Relaxed structures: amorphous Fe64Mo15B14Ge7

A learned potential made each cell by melting and quenching, and DFT then relaxed it at 0 K.

A cell of the glass, with its volume free (14 B, 64 Fe, 7 Ge and 15 Mo atoms), relaxed in r2SCAN:
100
Lattice="10.5783 0 0 0 10.5783 0 0 0 10.5783" pbc="T T T"
Fe 0.641 6.182 0.004
Fe 0.098 8.89 0.085
Fe 2.487 8.293 0.18
B 6.472 0.634 0.332
B 3.525 2.187 0.382
Fe 5.191 5.38 0.376
Fe 8.927 6.86 0.381
Ge 8.712 10.351 0.511
Mo 1.737 3.767 0.633
Fe 5.827 2.817 0.788
Fe 6.586 7.238 1.073
Fe 4.699 0.709 1.526
Fe 9.694 4.653 1.453
B 3.205 9.766 1.598
B 7.897 3.425 1.67
Fe 6.85 9.451 1.727
Fe 1.162 9.998 1.823
Fe 2.81 6.195 1.936
Fe 2.375 1.543 2.021
Fe 9.99 2.124 1.975
Fe 0.475 7.494 1.993
Fe 4.526 8.279 1.95
Fe 3.865 3.651 2.083
B 0.879 5.512 2.104
Mo 7.422 1.294 2.367
Fe 7.738 5.575 2.516
B 2.362 8.34 2.599
Fe 8.748 7.774 2.717
Fe 9.515 10.128 2.696
Ge 5.091 5.892 2.81
Fe 6.269 3.724 3.102
Mo 1.183 3.697 3.221
Fe 4.754 1.875 3.488
Fe 6.478 7.717 3.641
Fe 5.403 10.039 3.624
Fe 2.985 10.223 3.613
Fe 8.791 3.29 3.687
Ge 0.776 0.864 3.807
Fe 9.985 5.657 4.002
Fe 1.649 6.444 4.032
Mo 0.433 8.716 4.178
Fe 7.865 9.597 4.316
Fe 3.537 4.74 4.4
Mo 3.836 7.722 4.389
Fe 6.658 1.313 4.729
Mo 2.806 2.21 4.841
Fe 9.138 0.872 4.896
Ge 7.666 4.944 4.956
Fe 0.017 2.694 5.288
Fe 8.37 7.276 5.321
Ge 5.493 3.357 5.423
Fe 1.388 4.491 5.686
Mo 5.49 6.097 5.726
Fe 6.069 8.956 5.716
Fe 3.926 10.279 5.81
Ge 2.006 8.517 6.218
B 7.352 0.274 6.292
Mo 1.175 0.433 6.418
Fe 2.828 6.102 6.446
Fe 0.26 6.604 6.4
Fe 7.952 2.544 6.455
Fe 9.543 4.592 6.461
Fe 10.191 8.922 6.621
B 1.653 2.657 6.791
B 9.16 0.376 6.904
Fe 5.342 1.379 6.866
B 3.114 1.45 6.96
Mo 3.678 3.68 7.118
Mo 4.272 7.939 7.215
Fe 8.026 9.186 7.201
B 8.811 6.833 7.302
Fe 7.425 5.137 7.469
Fe 6.654 7.416 7.689
Mo 10.199 2.162 7.858
Fe 5.806 9.816 8.047
Fe 3.418 10.177 8.221
Fe 7.468 0.996 8.291
Mo 1.494 4.589 8.251
Fe 5.099 5.51 8.348
Fe 6.214 3.217 8.407
B 8.498 3.567 8.446
Fe 1.558 7.404 8.476
Fe 9.744 5.453 8.712
Fe 1.114 9.857 8.675
Fe 9.77 7.903 8.783
Mo 2.143 2.007 8.94
Fe 9.471 10.371 8.858
B 8.085 6.623 8.972
Fe 4.953 1.397 9.478
B 6.489 6.608 9.623
Fe 4.726 7.612 9.627
Fe 4.021 3.721 9.726
Fe 7.375 8.703 9.749
Fe 10.27 3.485 9.94
Ge 2.984 5.918 9.963
Mo 8.184 2.164 10.336
Mo 7.558 4.727 10.253
Fe 2.678 0.192 10.477
Fe 0.265 1.084 10.537
Fe 4.965 9.677 10.461

A cell of the glass, with its volume free (14 B, 64 Fe, 7 Ge and 15 Mo atoms), relaxed in r2SCAN:
100
Lattice="10.5811 0 0 0 10.5811 0 0 0 10.5811" pbc="T T T"
Fe 10.396 3.55 0.007
Fe 1.965 1.988 0.076
Mo 0.263 8.036 0.244
Mo 8.715 1.125 0.351
Fe 8.254 6.969 0.448
B 2.44 7.407 0.425
Mo 4.312 9.124 0.42
Fe 4.227 1.245 0.47
Ge 5.881 7.16 0.534
B 10.045 5.76 0.635
Fe 6.352 2.768 0.742
Fe 8.461 4.217 1.107
B 2.91 5.624 1.083
Mo 0.318 0.009 1.187
Mo 6.353 0.317 1.379
Fe 8.614 9.123 1.481
Fe 1.94 3.857 1.585
Fe 4.701 4.814 1.747
B 10.424 4.649 1.948
Fe 1.213 6.367 1.903
Fe 2.122 8.977 1.931
Fe 3.782 7.263 2.104
Fe 0.006 2.524 2.231
Fe 7.005 5.845 2.226
Ge 2.295 1.212 2.385
Fe 4.452 2.432 2.447
Fe 9.519 6.671 2.509
Fe 5.913 8.593 2.573
B 10.45 8.761 2.642
Ge 8.187 2.064 2.666
Fe 4.16 10.266 2.859
Fe 6.491 3.671 3.137
Fe 9.422 0.121 3.433
Fe 8.911 4.221 3.515
Fe 2.96 5.472 3.483
Fe 8.024 8.531 3.664
Fe 0.596 4.77 3.838
Fe 1.345 7.593 3.847
Mo 6.559 0.413 3.901
Fe 2.58 3.143 3.936
B 4.594 4.137 3.857
Fe 1.149 10.195 3.982
Mo 5.232 6.323 4.128
Fe 3.538 8.454 4.334
Ge 8.041 6.232 4.412
Mo 10.351 2.205 4.795
Fe 5.136 2.312 4.84
Fe 10.006 8.676 4.944
Fe 6.069 8.845 5.088
Fe 7.711 2.492 5.176
Ge 4.427 0.041 5.431
Fe 6.492 4.583 5.372
Fe 2.34 1.417 5.597
Ge 0.354 6.404 5.724
Fe 8.363 10.391 5.728
Fe 3.816 4.041 5.829
Fe 9.356 4.508 5.947
Fe 1.404 4.05 5.975
Mo 2.94 6.578 5.983
Fe 1.52 8.78 6.248
Fe 0.1 0.159 6.458
Ge 5.747 6.976 6.595
B 5.797 3.12 6.719
Mo 8.508 7.077 6.703
B 0.777 2.135 6.878
Fe 3.894 8.84 6.997
Fe 6.772 1.238 7.136
Fe 4.28 1.804 7.131
Fe 9.176 2.157 7.059
B 9.51 9.033 7.08
Fe 7.528 4.118 7.518
Fe 6.901 9.143 7.457
Fe 2.395 0.22 7.741
Fe 2.444 2.865 7.946
Mo 4.99 4.908 7.922
B 3.787 6.852 7.951
Fe 0.073 3.928 8.074
Fe 2.399 5.242 8.132
Fe 0.398 6.967 8.089
Fe 8.679 0.105 8.36
Fe 0.396 9.506 8.604
Fe 7.055 6.781 8.726
Fe 5.187 7.993 8.853
Fe 2.419 8.074 8.912
Fe 8.994 8.183 8.941
Mo 4.984 10.518 8.855
Mo 0.222 1.421 9
Fe 5.596 2.589 8.956
B 3.537 1.598 9.148
Mo 9.156 5.482 9.183
Fe 8.234 2.79 9.278
B 6.893 0.966 9.547
B 1.57 3.692 9.574
Fe 3.913 6.301 10.017
Mo 6.488 4.843 10.097
Fe 7.147 9.327 10.059
Fe 2.302 10.265 10.126
Fe 3.697 3.802 10.219
Fe 1.348 5.634 10.17
B 9.462 9.79 10.186

A cell of the glass, with its volume free (14 B, 64 Fe, 7 Ge and 15 Mo atoms), relaxed in r2SCAN:
100
Lattice="10.5617 0 0 0 10.5617 0 0 0 10.5617" pbc="T T T"
Fe 10.013 9.808 0.395
Mo 7.492 9.945 0.428
Mo 3.463 7.789 0.485
B 1.175 0.857 0.717
Fe 1.265 6.446 0.844
Mo 3.228 4.837 0.883
Fe 6.156 7.69 0.915
B 10.423 7.844 1.133
Fe 5.705 5.289 1.229
Fe 9.624 5.735 1.285
B 7.432 1.488 1.435
B 10.262 3.737 1.375
Fe 9.652 1.558 1.489
Fe 1.589 9.059 1.504
Fe 5.538 2.975 1.554
Fe 8.002 3.746 1.579
B 7.567 5.911 1.844
Fe 8.438 7.895 1.798
Fe 1.376 2.541 1.976
Fe 2.931 0.547 2.057
Fe 5.616 0.464 2.132
B 3.467 2.795 2.087
B 4.363 6.633 2.203
B 6.628 8.987 2.518
Fe 4.363 8.872 2.56
Fe 2.429 6.901 2.837
Fe 8 10.45 2.837
Fe 1.054 4.895 2.917
Ge 10.177 9.699 2.874
Fe 4.119 4.754 3.242
Fe 0.105 7.343 3.315
Fe 9.722 3.533 3.373
Mo 6.223 6.912 3.419
Fe 8.859 5.845 3.549
Mo 7.565 2.064 3.633
Fe 4.862 2.426 3.736
Mo 6.796 4.407 3.658
Mo 1.905 9.356 3.988
Fe 2.477 2.598 4.072
Fe 8.297 8.321 4.135
Ge 4.018 0.241 4.247
Mo 10.235 1.256 4.244
Fe 3.928 7.27 4.454
Fe 6.069 9.362 4.542
Fe 2.386 4.997 4.983
B 4.065 3.676 5.118
B 9.594 7.177 5.307
Fe 6.047 1.056 5.38
Fe 10.334 5.279 5.403
Fe 5.126 5.426 5.407
Fe 1.314 7.278 5.472
Fe 10.212 9.236 5.526
Fe 8.206 10.521 5.483
Fe 1.775 0.713 5.679
Fe 7.723 5.839 5.659
Ge 0.795 3.091 5.79
Fe 8.79 3.315 5.78
Mo 3.376 9.069 6.102
Fe 3.856 1.87 6.152
Mo 6.171 3.404 6.187
Fe 5.674 7.647 6.195
Fe 7.958 8.06 6.528
Fe 10.1 1.037 6.796
Ge 3.5 6.508 6.777
Fe 3.738 4.111 7.152
Mo 5.906 9.957 7.191
Fe 1.286 5.249 7.302
Fe 10.187 7.401 7.441
Mo 7.723 1.431 7.453
Mo 1.2 9.628 7.534
B 1.758 7.491 7.643
Fe 6.366 5.842 7.661
Fe 8.956 5.395 7.791
Fe 1.79 1.964 7.884
Fe 10.123 3.213 7.98
Ge 3.525 0.247 8.122
Fe 5.209 1.907 8.164
B 8.1 7.197 8.342
Mo 8.816 9.624 8.336
Fe 7.375 3.659 8.43
Fe 3.71 8.383 8.561
Fe 6.5 8.322 9.012
B 6.828 0.071 9.071
Fe 2.651 6.243 9.107
Ge 2.437 3.888 9.179
Fe 0.291 0.735 9.291
Fe 5.102 3.993 9.389
Fe 0.152 5.509 9.493
Ge 5.062 6.4 9.625
Fe 1.007 8.088 9.621
Fe 8.633 1.469 9.809
Fe 9.145 7.649 10.032
Fe 9.09 3.808 10.11
Fe 7.573 5.825 10.094
Fe 2.293 10.107 10.07
Fe 6.26 1.752 10.254
Fe 0.659 2.81 10.305
Fe 4.905 10.104 10.353
B 6.803 3.839 10.504
Mo 3.363 1.903 10.557

A cell of the glass, with its volume free (14 B, 64 Fe, 7 Ge and 15 Mo atoms), relaxed in r2SCAN:
100
Lattice="10.5814 0 0 0 10.5814 0 0 0 10.5814" pbc="T T T"
Fe 2.447 4.448 0.007
Fe 7.671 9.447 0.092
Fe 8.458 5.504 0.308
Fe 4.919 3.521 0.445
Fe 0.193 5.218 0.478
Fe 7.33 3.273 0.676
Fe 5.412 9.816 0.656
Fe 8.691 0.995 0.762
Fe 2.599 2.189 0.755
Fe 1.459 8.731 0.892
Fe 6.064 5.705 1.174
Ge 0.579 0.79 1.287
Fe 9.733 3.167 1.397
Mo 3.251 10.362 1.435
Ge 2.061 6.426 1.523
Fe 7.791 7.495 1.766
Fe 4.161 7.632 1.82
Fe 9.853 9.222 1.892
Mo 6.28 1.067 1.96
Fe 3.779 4.751 2.164
B 7.859 9.831 2.25
Fe 1.356 3.954 2.283
Fe 8.062 4.976 2.511
Mo 10.299 6.812 2.536
Fe 4.011 2.144 2.607
Fe 5.922 3.757 2.683
Fe 6.042 8.765 2.803
Ge 7.996 2.646 3.242
Fe 1.837 0.666 3.328
Mo 9.451 0.672 3.306
Fe 2.206 8.5 3.257
Fe 5.921 6.282 3.592
Fe 4.28 10.021 3.768
Fe 10.023 4.323 3.871
B 4.277 7.692 3.968
Fe 8.414 8.692 4.038
Mo 2.493 5.974 4.156
Mo 7.043 0.2 4.325
Fe 2.573 3.087 4.275
Fe 0.216 9.195 4.289
B 3.613 1.192 4.481
Fe 5.512 2.129 4.528
Ge 8.451 6.283 4.477
Fe 4.674 4.41 4.611
Ge 0.41 2.03 4.879
Fe 7.223 4.179 4.907
Fe 0.257 6.945 5.099
B 4.409 6.474 5.351
Mo 5.796 8.344 5.538
Fe 3.151 8.276 5.625
Mo 2.115 0.009 5.699
Fe 0.986 4.268 5.703
Fe 9.604 0.149 5.893
Fe 4.871 0.126 6.073
Fe 3.74 2.28 6.238
B 0.974 8.681 6.209
Fe 8.516 7.795 6.34
Fe 6.624 5.998 6.372
Fe 3.186 4.598 6.475
Fe 6.859 1.701 6.574
Fe 7.439 9.964 6.57
Fe 9.703 5.384 6.76
Fe 5.516 3.782 6.859
Fe 1.747 6.458 6.888
Fe 9.793 2.491 6.975
Ge 7.807 3.918 7.308
Fe 1.531 1.95 7.354
B 4.495 9.013 7.447
Mo 4.348 6.747 7.71
B 5.048 1.656 7.761
Fe 0.011 7.634 7.846
Fe 2.337 8.731 7.769
Fe 0.454 10.302 7.834
Fe 3.404 0.364 7.974
Fe 6.468 8.014 8.205
Mo 0.977 4.227 8.38
Fe 8.365 6.427 8.413
Ge 8.717 9.063 8.384
B 2.828 5.363 8.513
Fe 5.935 10.42 8.52
Mo 8.395 0.997 8.654
Mo 3.857 3.4 8.735
Fe 6.412 2.549 9.043
B 10.229 5.863 9.116
Mo 6.284 5.218 9.201
B 1.999 2.448 9.409
Mo 9.16 3.751 9.398
B 1.142 8.802 9.427
Fe 1.704 6.782 9.504
Fe 0.089 1.736 9.554
Fe 3.622 8.861 9.713
Fe 1.957 0.167 9.795
Fe 4.508 1.129 10.063
Fe 10.139 10.014 10.094
B 7.504 7.197 10.162
B 6.759 0.864 10.302
Fe 4.018 6.037 10.268
Mo 9.728 7.602 10.444
Fe 5.615 7.712 10.411
B 0.751 3.35 10.524
